Relaxed structures from a DFT study of Ru on Ga's site in GaAl7N8 (Cm)

They can include metastable forms and reference structures, such as a clean host or a free molecule. Learned potentials proposed many of the starting structures, and made any amorphous part.

A periodic cell (Al56Ga7N64Ru, charge +1), relaxed in r2SCAN:
128
Lattice="-10.0192 -6.2314 0.0014 10.0192 -6.2314 -0.0014 -0.0004 -6.2314 10.7936" pbc="T T T"
N -1.908 -9.342 0.002
N -6.971 -6.232 0.002
Al -5.017 -6.231 0.002
N -1.97 -6.232 0
N 3.108 -6.232 0.001
Al 5.011 -6.231 0.001
N 8.125 -6.232 0
N -1.908 -3.121 0.002
Al -2.487 -10.894 0.914
Al 2.548 -10.882 0.922
N 0.625 -10.832 0.948
Al -7.471 -7.814 0.924
N -4.416 -7.755 0.923
Al -2.516 -7.788 0.911
N 0.613 -7.816 0.926
Al 2.507 -7.779 0.909
Al 7.532 -7.801 0.913
N 5.641 -7.748 0.92
N -4.416 -4.707 0.922
Al -2.517 -4.675 0.911
Al 2.507 -4.684 0.909
N 5.641 -4.713 0.92
N 0.613 -4.647 0.926
N 0.626 -1.631 0.948
Al -0.018 -14.029 2.748
Al -5.003 -10.909 2.702
N -1.899 -10.901 2.708
Al -0.017 -10.896 2.747
N 3.11 -10.909 2.709
Al 5.012 -10.907 2.708
N -6.909 -7.786 2.71
Al -5.007 -7.787 2.71
N -1.905 -7.793 2.701
Al -0.005 -7.787 2.702
N 3.115 -7.785 2.698
Al 5.016 -7.785 2.701
N 8.12 -7.794 2.706
N -1.905 -4.67 2.701
Al -0.005 -4.676 2.702
N 3.115 -4.678 2.698
Al -2.498 -12.463 3.604
N 0.59 -12.463 3.598
Al 2.497 -12.463 3.6
Al -7.493 -9.354 3.602
Al 7.498 -9.351 3.596
N -4.422 -9.347 3.598
Al -2.522 -9.343 3.597
N 0.627 -9.342 3.56
Al 2.526 -9.341 3.601
N 5.598 -9.347 3.597
N -4.389 -6.231 3.564
Al -2.494 -6.231 3.601
N 0.589 -6.231 3.596
Al 2.496 -6.232 3.591
N 5.633 -6.231 3.562
N 0.627 -3.121 3.56
N -1.905 -12.463 5.4
Al -0.001 -12.462 5.407
N 3.047 -12.463 5.396
Ga 5.001 -12.462 5.399
N -6.915 -9.345 5.401
Al -5.009 -9.347 5.4
N -1.96 -9.347 5.395
Ga -0.009 -9.349 5.396
N 3.104 -9.349 5.4
Al 5.01 -9.346 5.398
N 8.059 -9.348 5.394
Ga 10.01 -9.344 5.395
N -1.905 -6.231 5.402
Al 0 -6.231 5.393
N 3.05 -6.231 5.394
Ga 5.004 -6.231 5.396
Al -2.507 -14.017 6.303
N 0.611 -13.989 6.323
Al 2.507 -14.023 6.306
Al -7.509 -10.9 6.297
N -4.399 -10.872 6.321
Al -2.507 -10.908 6.303
N 0.611 -10.936 6.323
Al 2.507 -10.903 6.306
N 5.618 -10.872 6.321
Al 7.508 -10.908 6.298
N -4.401 -7.821 6.322
Al -2.512 -7.786 6.298
N 0.616 -7.756 6.314
Al 2.51 -7.794 6.295
N 5.62 -7.821 6.319
N 0.616 -4.706 6.314
Al -0.019 -17.102 8.067
N -1.905 -14.017 8.1
Al -0.005 -14.013 8.098
N 3.111 -14.022 8.1
Al 5.012 -14.02 8.099
N -6.909 -10.895 8.095
Al -5.007 -10.898 8.095
N -1.905 -10.909 8.1
Al -0.006 -10.913 8.098
N 3.111 -10.904 8.1
Al 5.012 -10.905 8.1
N 8.119 -10.906 8.095
N -1.901 -7.789 8.096
Al -0.019 -7.824 8.066
N 3.11 -7.8 8.093
Al 5.013 -7.796 8.094
N 0.639 -6.231 8.903
Al -2.499 -15.576 8.992
N 0.59 -15.58 8.997
Al 2.5 -15.572 8.989
Al -7.455 -12.463 8.962
N -4.436 -12.463 8.999
Al -2.523 -12.463 8.991
N 0.62 -12.463 8.96
Al 2.518 -12.463 8.994
N 5.616 -12.463 9.002
Al 7.517 -12.463 8.981
Al -2.499 -9.35 8.992
Al 2.5 -9.353 8.989
N -4.388 -9.346 8.959
N 0.59 -9.345 8.997
N 5.631 -9.348 8.957
N 3.055 -15.57 10.792
Ga 5.013 -15.567 10.79
Al -0.017 -15.534 10.783
Ru -9.875 -12.464 10.786
Ga -0.015 -12.463 10.792
Al -0.018 -9.392 10.783
N 3.055 -9.356 10.791
Ga 5.013 -9.358 10.79

A periodic cell (Al56Ga7N64Ru, charge +3, atomic moments summing to 1.7 μB), relaxed in r2SCAN:
128
Lattice="-10.0192 -6.2314 0.0014 10.0192 -6.2314 -0.0014 -0.0004 -6.2314 10.7936" pbc="T T T"
N -1.902 -9.342 0.002
N -6.926 -6.232 0.003
Al -4.972 -6.231 0
N 3.109 -6.231 0.001
Al 5.004 -6.231 -0.001
N 8.204 -6.232 -0.001
N -1.902 -3.121 0.002
N 0.608 -10.912 0.902
Al 2.622 -10.895 0.917
Al -2.505 -10.839 0.947
Al 7.514 -7.855 0.945
Al -7.397 -7.8 0.919
N -4.411 -7.763 0.926
Al -2.513 -7.778 0.917
N 0.615 -7.825 0.928
Al 2.511 -7.777 0.913
N 5.65 -7.743 0.916
N -4.411 -4.699 0.926
Al -2.512 -4.685 0.917
Al 2.511 -4.686 0.913
N 5.65 -4.719 0.916
N 0.615 -4.638 0.929
N 0.608 -1.551 0.903
Al -5.005 -10.912 2.708
N -1.888 -10.902 2.706
N 3.113 -10.91 2.705
Al 5.026 -10.904 2.717
N -6.907 -7.785 2.707
Al -4.993 -7.789 2.719
N -1.901 -7.794 2.699
Al -0.004 -7.784 2.707
N 3.118 -7.786 2.696
Al 5.014 -7.782 2.707
N 8.131 -7.793 2.705
N -1.901 -4.669 2.7
Al -0.004 -4.68 2.708
N 3.118 -4.678 2.696
Al -0.018 -14.023 2.793
Al -0.018 -10.904 2.793
N 0.638 -9.344 3.549
N 0.638 -3.12 3.55
Al -2.497 -12.463 3.614
N 0.603 -12.463 3.602
Al 2.512 -12.463 3.608
Al -7.481 -9.356 3.605
N -4.411 -9.353 3.597
Al 7.504 -9.361 3.607
Al -2.515 -9.333 3.608
Al 2.539 -9.339 3.603
N 5.608 -9.341 3.595
N -4.382 -6.231 3.564
Al -2.486 -6.231 3.601
N 0.599 -6.232 3.596
Al 2.506 -6.232 3.594
N 5.642 -6.231 3.558
Ga 0.003 -15.576 5.397
N -1.892 -12.463 5.4
Al 0.011 -12.463 5.419
N 3.06 -12.463 5.398
Ga 5.011 -12.462 5.401
N -6.905 -9.346 5.401
Al -5 -9.346 5.4
N -1.945 -9.35 5.398
Ga 0.003 -9.35 5.397
N 3.114 -9.348 5.4
Al 5.02 -9.347 5.399
N 8.075 -9.345 5.397
N -1.897 -6.231 5.4
Al 0.004 -6.232 5.39
N 3.059 -6.231 5.394
Ga 5.011 -6.231 5.395
Al -2.5 -14.015 6.303
N 0.621 -13.993 6.32
Al 2.518 -14.023 6.302
Al -7.496 -10.901 6.292
N -4.391 -10.872 6.318
Al -2.501 -10.911 6.302
N 0.621 -10.932 6.319
Al 2.518 -10.903 6.302
N 5.63 -10.873 6.324
Al 7.515 -10.907 6.284
N -4.389 -7.82 6.324
Al -2.504 -7.787 6.285
Al 2.524 -7.793 6.291
N 5.628 -7.822 6.316
N 0.626 -7.749 6.322
N 0.626 -4.714 6.322
Al -0.022 -17.06 8.051
N -1.897 -14.016 8.1
Al 0.001 -14.003 8.087
N 3.117 -14.021 8.1
N -6.909 -10.895 8.098
Al -4.994 -10.897 8.088
N -1.897 -10.909 8.1
Al 0 -10.923 8.087
N 3.117 -10.904 8.1
Al 5.012 -10.904 8.094
N 8.127 -10.903 8.098
Al -0.022 -7.866 8.051
Al -5.007 -7.789 8.095
N -1.892 -7.792 8.099
N 3.11 -7.798 8.097
Al 5.025 -7.797 8.086
Al 7.5 -12.463 8.913
Al -2.502 -15.566 8.987
N 0.596 -15.574 8.994
Al 2.506 -15.567 8.983
Al -7.382 -12.462 8.976
N -4.434 -12.463 8.992
Al -2.52 -12.463 8.984
N 0.624 -12.463 8.964
Al 2.521 -12.463 8.992
N 5.629 -12.463 9.008
Al -2.502 -9.359 8.987
N 0.596 -9.352 8.994
Al 2.506 -9.358 8.983
N 5.631 -9.35 8.957
N -4.388 -9.343 8.959
N 0.618 -6.231 8.998
N 3.047 -15.573 10.791
Ga 5.015 -15.568 10.785
Al -0.024 -15.501 10.752
Ru -9.932 -12.463 10.792
N -1.966 -12.463 10.789
Ga -0.012 -12.463 10.79
Al -0.024 -9.425 10.752
N 3.047 -9.353 10.791
Ga 5.015 -9.357 10.785

A periodic cell (Al56Ga7N64Ru, charge -3, atomic moments summing to 1.7 μB), relaxed in r2SCAN:
128
Lattice="-10.0192 -6.2314 0.0014 10.0192 -6.2314 -0.0014 -0.0004 -6.2314 10.7936" pbc="T T T"
Al 0.031 -9.423 0.005
N -1.891 -9.309 0
Al -4.964 -6.231 0.002
Ga 0.045 -6.231 0
N 3.203 -6.231 0.003
Al 5.287 -6.231 0
N -1.891 -3.155 -0.001
Al 0.031 -3.041 0.005
Al -2.47 -10.884 0.914
Al 2.525 -10.923 0.895
Al -7.495 -7.771 0.896
Al -2.468 -7.784 0.903
N 0.649 -7.821 0.907
Al 2.557 -7.784 0.885
Al 7.549 -7.81 0.912
N -4.356 -7.742 0.929
N -4.356 -4.72 0.928
Al -2.468 -4.679 0.903
Al 2.557 -4.678 0.885
N 0.648 -4.642 0.907
N 0.729 -10.788 0.98
N 5.605 -7.842 0.975
N 5.605 -4.62 0.974
N 0.729 -1.676 0.98
Al 0.004 -10.943 2.633
Al -10.016 -7.751 2.634
Al -5.013 -10.891 2.712
N -1.907 -10.886 2.736
N 3.158 -10.917 2.71
N -6.861 -7.778 2.711
Al -4.98 -7.783 2.7
N -1.872 -7.792 2.702
Al 0.039 -7.81 2.685
N 3.107 -7.79 2.714
Al 5.006 -7.803 2.711
N 8.112 -7.808 2.735
Al -4.98 -4.679 2.7
N -1.872 -4.671 2.702
Al 0.039 -4.653 2.685
N 3.107 -4.672 2.714
Al -2.485 -12.463 3.588
N 0.608 -12.463 3.609
Al 2.504 -12.463 3.58
N 0.624 -9.366 3.568
Al 2.513 -9.365 3.584
N 5.613 -9.357 3.611
Al 7.518 -9.351 3.597
Al -7.507 -9.329 3.586
N -4.407 -9.337 3.612
Al -2.501 -9.344 3.598
N -4.348 -6.231 3.561
Al -2.453 -6.231 3.592
N 0.596 -6.232 3.599
Al 2.496 -6.231 3.595
N 5.628 -6.231 3.563
N 0.624 -3.097 3.568
Ga -5.011 -12.462 5.4
N -1.895 -12.463 5.399
Al 0.015 -12.463 5.386
N 3.061 -12.463 5.392
N -6.911 -9.352 5.398
Al -5.006 -9.35 5.395
N -1.951 -9.349 5.393
Ga 0.007 -9.344 5.392
N 3.108 -9.342 5.396
Al 5.013 -9.343 5.394
N 8.068 -9.346 5.392
Ga -5.005 -6.231 5.387
N -1.893 -6.231 5.395
Al 0.02 -6.231 5.417
N 3.054 -6.231 5.403
Ga 0.006 -3.119 5.393
Al -2.48 -14.019 6.302
N 0.622 -13.983 6.318
Al 2.512 -14.026 6.3
Al -7.52 -10.903 6.324
N -4.375 -10.873 6.315
Al -2.48 -10.907 6.302
N 0.622 -10.942 6.317
Al 2.511 -10.9 6.3
N 5.627 -10.865 6.297
Al 7.525 -10.902 6.29
N -4.392 -7.828 6.298
Al -2.495 -7.792 6.291
N 0.612 -7.77 6.326
Al 2.499 -7.79 6.323
N 5.644 -7.821 6.314
N 0.612 -4.692 6.326
Al -4.976 -14.025 8.099
N -1.871 -14.014 8.093
Al 0.036 -14.024 8.105
N 3.118 -14.037 8.084
N -6.855 -10.892 8.092
Al -4.976 -10.9 8.099
N -1.871 -10.912 8.093
Al 0.036 -10.903 8.105
N 3.118 -10.889 8.085
Al 5.016 -10.897 8.079
N 8.118 -10.889 8.056
Al -5.003 -7.797 8.08
N -1.902 -7.806 8.057
N 3.165 -7.802 8.091
Al 0.009 -7.744 8.167
Al 0.009 -4.72 8.167
N 0.753 -6.232 8.842
N 5.569 -12.463 8.891
N -4.355 -9.346 8.949
N 5.664 -9.348 8.947
Al -2.46 -15.586 8.997
N 0.615 -15.574 8.985
Al 2.511 -15.592 8.991
Al -7.471 -12.463 9.005
N -4.373 -12.463 8.989
Al -2.473 -12.463 8.991
N 0.67 -12.463 8.951
Al 2.588 -12.463 9.012
Al 7.527 -12.463 8.952
N 0.615 -9.352 8.985
Al -2.459 -9.34 8.997
Al 2.511 -9.334 8.991
Ga -4.994 -15.561 10.792
N 3.093 -15.588 10.774
N -6.837 -12.463 10.792
N -1.922 -12.463 10.788
N 7.426 -12.463 10.775
Ru 9.481 -12.464 10.788
Ga -4.994 -9.364 10.792
N 3.093 -9.338 10.774

A periodic cell (Al56Ga7N64Ru, charge -2, atomic moments summing to 2.5 μB), relaxed in r2SCAN:
128
Lattice="-10.0192 -6.2314 0.0014 10.0192 -6.2314 -0.0014 -0.0004 -6.2314 10.7936" pbc="T T T"
Al 0.021 -9.378 0.008
N -1.899 -9.334 0.003
N -6.876 -6.232 0.001
Al -4.987 -6.231 0.003
N 3.158 -6.232 0.004
Al 5.139 -6.231 0.001
N -1.899 -3.129 0.003
Al 0.021 -3.085 0.008
Al -2.51 -10.894 0.91
Al 2.511 -10.912 0.905
Al -7.508 -7.782 0.906
Al -2.485 -7.791 0.905
N 0.632 -7.808 0.911
Al 2.532 -7.786 0.895
Al 7.509 -7.801 0.909
N -4.376 -7.749 0.928
N -4.376 -4.713 0.927
Al -2.485 -4.672 0.905
N 0.632 -4.655 0.911
Al 2.533 -4.677 0.895
N 0.698 -10.746 1.003
N 5.59 -7.807 0.955
N 5.59 -4.655 0.955
N 0.698 -1.716 1.002
Al -5.022 -10.898 2.711
N -1.906 -10.897 2.714
Al 0.005 -10.916 2.675
N 3.141 -10.914 2.711
N -6.879 -7.781 2.713
Al -4.992 -7.786 2.703
N -1.884 -7.793 2.703
Al 0.023 -7.801 2.689
N 3.099 -7.788 2.712
Al 4.997 -7.796 2.71
N 8.114 -7.798 2.713
Al -4.992 -4.677 2.703
N -1.884 -4.67 2.703
Al 0.023 -4.661 2.689
N 3.099 -4.675 2.713
Al 0.005 -1.547 2.674
Al -2.492 -12.463 3.588
N 0.599 -12.463 3.611
Al 2.499 -12.463 3.587
N 0.619 -9.351 3.577
Al 2.51 -9.359 3.592
Al -7.509 -9.335 3.593
N -4.415 -9.345 3.608
Al -2.51 -9.347 3.592
N 5.605 -9.35 3.606
Al 7.509 -9.347 3.591
N -4.366 -6.231 3.564
Al -2.471 -6.231 3.595
N 0.587 -6.231 3.598
Al 2.488 -6.232 3.598
N 5.625 -6.231 3.563
N 0.619 -3.112 3.577
N -1.905 -12.463 5.398
Al 0.004 -12.463 5.395
N 3.053 -12.463 5.396
N -6.915 -9.35 5.399
Al -5.01 -9.346 5.398
N -1.962 -9.348 5.394
Ga -0.005 -9.348 5.396
N 3.104 -9.344 5.398
Al 5.009 -9.347 5.396
N 8.057 -9.346 5.393
Ga 10.014 -9.346 5.395
Ga -5.013 -6.231 5.392
N -1.898 -6.231 5.399
Al 0.013 -6.231 5.409
N 3.048 -6.231 5.402
Ga 5.001 -6.231 5.398
Al -2.495 -14.018 6.304
N 0.614 -13.983 6.322
Al 2.505 -14.026 6.301
Al -7.523 -10.901 6.316
N -4.388 -10.872 6.317
Al -2.495 -10.907 6.304
N 0.614 -10.942 6.321
Al 2.506 -10.899 6.301
N 5.622 -10.869 6.309
Al 7.517 -10.906 6.299
N -4.397 -7.824 6.31
Al -2.502 -7.788 6.3
N 0.607 -7.772 6.314
Al 2.496 -7.792 6.315
N 5.631 -7.821 6.315
N 0.607 -4.69 6.314
Al -4.99 -14.026 8.1
N -1.887 -14.016 8.096
Al 0.017 -14.018 8.104
N 3.107 -14.032 8.088
Al -10.01 -10.927 8.128
N -6.874 -10.893 8.092
Al -4.99 -10.899 8.1
N -1.887 -10.91 8.096
Al 0.017 -10.907 8.104
N 3.107 -10.894 8.088
Al 5.005 -10.899 8.087
N 8.118 -10.904 8.079
Al -5.015 -7.795 8.088
N -1.902 -7.791 8.08
Al 0.009 -7.768 8.126
N 3.145 -7.801 8.091
N 0.719 -6.232 8.798
N 5.564 -12.463 8.932
Al -2.473 -15.587 8.998
N 0.604 -15.57 8.988
Al 2.503 -15.588 8.989
Al -7.487 -12.463 8.993
N -4.396 -12.463 8.991
Al -2.495 -12.463 8.993
N 0.651 -12.463 8.954
Al 2.558 -12.462 9.005
Al 7.496 -12.463 8.975
N 0.604 -9.355 8.988
N 5.651 -9.35 8.951
N -4.368 -9.343 8.952
Al -2.473 -9.339 8.998
Al 2.503 -9.338 8.989
Ga -5.009 -15.566 10.791
N 3.073 -15.582 10.779
N -1.944 -12.463 10.791
Ga 0.015 -12.463 10.791
N 7.617 -12.463 10.786
Ru 9.752 -12.462 10.781
Ga -5.009 -9.359 10.791
N 3.072 -9.344 10.779

A periodic cell (Al56Ga7N64Ru, atomic moments summing to 0.8 μB), relaxed in r2SCAN:
128
Lattice="-10.0192 -6.2314 0.0014 10.0192 -6.2314 -0.0014 -0.0004 -6.2314 10.7936" pbc="T T T"
N -1.909 -9.342 0.002
Al -0.01 -9.332 0.01
N 3.056 -9.341 -0.001
Ga -0.014 -6.23 0.002
N 3.113 -6.231 0.001
N -1.909 -3.121 0.001
Al -0.01 -3.126 0.005
Al -2.465 -10.914 0.905
Al 2.506 -10.88 0.933
Al -7.511 -7.813 0.932
Al -2.518 -7.791 0.905
N 0.612 -7.811 0.923
Al 2.504 -7.781 0.905
N 5.646 -7.75 0.919
Al 7.554 -7.78 0.902
N -4.419 -7.75 0.918
N -4.419 -4.712 0.918
Al -2.517 -4.672 0.904
Al 2.504 -4.681 0.904
N 5.646 -4.711 0.919
N 0.612 -4.647 0.921
N 0.627 -10.794 1.015
N 0.627 -1.66 1.004
Al -0.015 -14.017 2.737
N -1.906 -10.903 2.713
Al -0.016 -10.904 2.743
N 3.118 -10.912 2.714
N -6.902 -7.782 2.713
Al -5.009 -7.785 2.707
N -1.907 -7.795 2.697
Al -0.003 -7.794 2.701
N 3.113 -7.788 2.697
Al 5.017 -7.786 2.696
N 8.114 -7.79 2.71
Al -5.008 -4.677 2.707
N -1.907 -4.668 2.697
Al -0.004 -4.668 2.699
N 3.113 -4.675 2.696
Al 5.017 -4.677 2.696
Al -2.498 -12.463 3.603
N 0.591 -12.462 3.621
Al 2.493 -12.463 3.602
Al -7.501 -9.347 3.6
N -4.422 -9.346 3.594
Al -2.521 -9.349 3.593
N 0.622 -9.342 3.572
Al 2.517 -9.347 3.6
N 5.598 -9.348 3.593
Al 7.499 -9.345 3.59
N -4.382 -6.231 3.562
Al -2.487 -6.231 3.597
N 0.588 -6.23 3.588
Al 2.494 -6.231 3.588
N 5.628 -6.231 3.563
N 0.622 -3.118 3.567
N -1.907 -12.464 5.404
Al -0.001 -12.464 5.414
N 3.05 -12.463 5.401
Ga 5.002 -12.462 5.395
N -1.966 -9.352 5.393
Ga -0.012 -9.356 5.391
N 3.107 -9.354 5.398
N -6.913 -9.342 5.398
Al -5.009 -9.347 5.395
Al 5.011 -9.347 5.394
N 8.054 -9.344 5.391
Ga 10.008 -9.339 5.387
N -1.905 -6.232 5.398
Al 0.004 -6.232 5.39
N 3.045 -6.232 5.393
Ga 4.999 -6.231 5.396
Al -2.508 -14.018 6.304
N 0.609 -13.989 6.33
Al 2.505 -14.023 6.308
Al -7.518 -10.895 6.294
N -4.4 -10.872 6.319
Al -2.509 -10.91 6.304
N 0.609 -10.938 6.33
Al 2.505 -10.903 6.308
N 5.618 -10.872 6.317
Al 7.509 -10.907 6.294
N -4.402 -7.822 6.318
Al -2.511 -7.788 6.295
N 0.611 -7.774 6.287
Al 2.501 -7.8 6.293
N 5.62 -7.822 6.318
N 0.611 -4.69 6.287
Al 10.002 -10.886 8.047
Al -0.019 -7.814 8.048
N -1.907 -14.016 8.101
Al -0.005 -14.02 8.106
N 3.112 -14.024 8.101
N -6.904 -10.89 8.087
Al -5.01 -10.897 8.094
N -1.907 -10.913 8.101
Al -0.005 -10.91 8.105
N 3.112 -10.904 8.101
Al 5.015 -10.906 8.098
N 8.113 -10.902 8.084
Al -5.004 -7.789 8.1
N -1.907 -7.796 8.084
N 3.117 -7.807 8.085
Al 5.01 -7.798 8.093
N 0.648 -6.238 8.758
Al -7.494 -12.465 8.932
Al -2.493 -15.581 8.994
N 0.586 -15.588 8.998
Al 2.495 -15.579 8.992
N -4.44 -12.463 8.998
Al -2.528 -12.464 8.994
N 0.62 -12.465 8.962
Al 2.519 -12.464 8.995
N 5.617 -12.463 8.994
Al 7.534 -12.465 8.986
N -4.387 -9.347 8.957
Al -2.494 -9.347 8.993
N 0.587 -9.342 8.995
Al 2.495 -9.349 8.99
N 5.634 -9.348 8.956
Ru -9.818 -12.457 10.725
Ga 5.011 -15.567 10.791
N -7.005 -12.461 10.783
Al -5.045 -12.462 10.791
N -1.97 -12.463 10.792
Al 5.022 -12.462 10.792
N 8.117 -12.462 10.776
N 3.056 -9.352 10.791
Ga 5.012 -9.358 10.791

A periodic cell (Al56Ga7N64Ru, charge +2, atomic moments summing to 0.9 μB), relaxed in r2SCAN:
128
Lattice="-10.0192 -6.2314 0.0014 10.0192 -6.2314 -0.0014 -0.0004 -6.2314 10.7936" pbc="T T T"
N -1.9 -9.342 0.003
N 3.052 -9.34 -0.001
N -6.953 -6.232 0
Al -4.995 -6.232 0.001
N -1.966 -6.232 0.001
Ga -0.013 -6.231 0
N 3.109 -6.232 0.004
Al 5.008 -6.231 0.001
N -1.9 -3.122 0.003
N 3.052 -3.124 -0.001
Al -2.491 -10.87 0.924
N 0.625 -10.889 0.941
Al 2.582 -10.887 0.922
Al -7.439 -7.807 0.924
N -4.413 -7.759 0.925
Al -2.514 -7.784 0.916
N 0.615 -7.824 0.929
Al 2.511 -7.778 0.913
Al 7.529 -7.825 0.922
N 5.649 -7.745 0.918
N -4.413 -4.703 0.924
Al -2.514 -4.679 0.915
Al 2.511 -4.685 0.913
N 5.649 -4.717 0.918
N 0.616 -4.639 0.929
N 0.624 -1.574 0.941
Al -5.002 -10.909 2.705
N -1.898 -10.903 2.707
N 3.112 -10.91 2.709
Al 5.02 -10.906 2.714
N -6.907 -7.785 2.711
Al -5 -7.788 2.715
N -1.901 -7.794 2.701
Al -0.003 -7.786 2.707
N 3.118 -7.785 2.697
Al 5.017 -7.784 2.704
N 8.121 -7.792 2.705
N -1.902 -4.669 2.701
Al -0.004 -4.678 2.707
N 3.118 -4.678 2.698
Al -0.023 -14.024 2.77
Al -0.023 -10.902 2.77
Al -2.5 -12.463 3.61
N 0.594 -12.463 3.606
Al 2.503 -12.463 3.606
Al -7.486 -9.355 3.604
Al 7.5 -9.354 3.6
N -4.417 -9.349 3.599
Al -2.52 -9.341 3.601
N 0.633 -9.344 3.555
Al 2.533 -9.34 3.602
N 5.602 -9.345 3.598
N -4.384 -6.231 3.565
Al -2.489 -6.232 3.601
N 0.595 -6.232 3.596
Al 2.502 -6.232 3.592
N 5.635 -6.231 3.562
N 0.633 -3.119 3.555
Ga -0.003 -15.573 5.395
N -1.898 -12.463 5.401
Al 0.005 -12.463 5.417
N 3.053 -12.463 5.399
Ga 5.006 -12.462 5.4
Ga -0.003 -9.352 5.395
N -6.911 -9.345 5.402
Al -5.004 -9.347 5.401
N -1.952 -9.348 5.396
N 3.109 -9.349 5.401
Al 5.015 -9.347 5.4
N 8.067 -9.346 5.394
N -1.9 -6.231 5.401
Al 0.002 -6.232 5.39
N 3.053 -6.232 5.394
Ga 5.007 -6.231 5.397
Al -2.503 -14.016 6.303
N 0.617 -13.992 6.324
Al 2.513 -14.023 6.305
Al -7.502 -10.9 6.294
N -4.395 -10.872 6.321
Al -2.503 -10.909 6.303
N 0.617 -10.933 6.324
Al 2.513 -10.903 6.305
N 5.624 -10.873 6.323
Al 7.51 -10.907 6.29
N -4.395 -7.82 6.324
Al -2.509 -7.787 6.291
N 0.621 -7.753 6.318
Al 2.517 -7.794 6.292
N 5.624 -7.821 6.319
N 0.621 -4.71 6.317
Al -0.023 -17.069 8.054
N -1.901 -14.016 8.101
Al -0.002 -14.006 8.095
N 3.116 -14.02 8.101
N -6.913 -10.895 8.098
Al -5.001 -10.897 8.092
N -1.901 -10.91 8.101
Al -0.002 -10.92 8.095
N 3.116 -10.906 8.101
Al 5.014 -10.904 8.097
N 8.123 -10.903 8.095
Al -0.023 -7.856 8.055
Al -5.005 -7.79 8.098
N -1.897 -7.791 8.096
N 3.106 -7.8 8.096
Al 5.018 -7.797 8.091
Al 7.508 -12.463 8.948
N 0.609 -6.232 8.939
Al -2.499 -15.57 8.991
N 0.594 -15.576 9
Al 2.505 -15.566 8.989
Al -7.416 -12.463 8.968
N -4.435 -12.463 8.996
Al -2.521 -12.463 8.99
N 0.624 -12.463 8.966
Al 2.521 -12.463 8.996
N 5.625 -12.463 9.006
Al -2.499 -9.356 8.991
N 0.594 -9.35 9
Al 2.505 -9.36 8.989
N -4.387 -9.346 8.96
N 5.632 -9.348 8.959
Ga 5.015 -15.566 10.79
Al -0.016 -15.526 10.774
Ru -9.889 -12.462 10.759
N 8.171 -12.464 10.79
Al -0.016 -9.4 10.775
Ga 5.015 -9.359 10.79

A periodic cell (Al28Ga3N32Ru, charge +3, net moment 2 μB), relaxed in HSE06:
64
Lattice="-5.0094 -6.2314 -5.3961 5.0094 -6.2314 5.3961 -5.0098 -6.2314 5.3975" pbc="T T T"
Al -5.037 -7.784 -2.613
N -4.386 -9.341 -1.847
Al -2.495 -9.339 -1.808
N -4.412 -6.23 -1.8
Al -2.502 -6.23 -1.8
Al -2.495 -3.12 -1.808
N -6.922 -12.461 0.002
N -6.965 -9.348 -0.001
Ga -5.005 -9.342 -0.009
N -1.905 -9.34 -0.003
N -1.949 -6.23 -0.005
Ga -0.006 -6.23 -0.002
N -1.905 -3.12 -0.003
Al -7.411 -10.897 0.909
N -4.381 -10.939 0.907
N 0.587 -10.929 0.879
Al -2.512 -10.832 0.942
N -4.395 -7.753 0.925
Al -2.502 -7.774 0.903
N 0.615 -7.826 0.925
Al -2.501 -4.686 0.903
N 0.615 -4.634 0.925
N 0.587 -1.531 0.879
N -6.91 -14.015 2.695
Al -4.998 -13.999 2.698
N -1.898 -14.023 2.703
N -6.91 -10.907 2.695
Al -4.998 -10.923 2.698
N -1.898 -10.9 2.702
Al -5.039 -7.865 2.659
N -1.905 -7.788 2.702
Al 0.004 -7.795 2.698
N -1.905 -4.671 2.702
Al 0.005 -4.665 2.698
Al -0.028 -10.907 2.783
N 0.623 -9.349 3.549
Al 2.485 -6.23 3.512
N -4.415 -15.57 3.591
Al -2.51 -15.583 3.596
N -4.388 -12.461 3.564
Al -2.502 -12.461 3.606
N -4.415 -9.352 3.591
Al -2.51 -9.339 3.596
N -4.414 -6.23 3.633
Al -2.388 -6.23 3.586
N 0.605 -6.23 3.6
Al -5.038 -15.499 5.35
Al -5.039 -9.423 5.35
N -1.903 -12.461 5.398
Al -0.002 -12.461 5.407
N -1.955 -9.343 5.395
Ga 0.005 -9.349 5.387
Ru -4.955 -6.23 5.395
Al 0.019 -6.23 5.392
N 3.192 -6.23 5.395
Al -2.502 -14.012 6.289
Al -2.502 -10.91 6.289
N 0.614 -10.938 6.322
Al 2.497 -7.859 6.338
Al -2.402 -7.794 6.305
N 0.628 -7.752 6.304
N -1.9 -14.019 8.097
N -1.9 -10.903 8.097
Al -0.03 -10.826 8.055
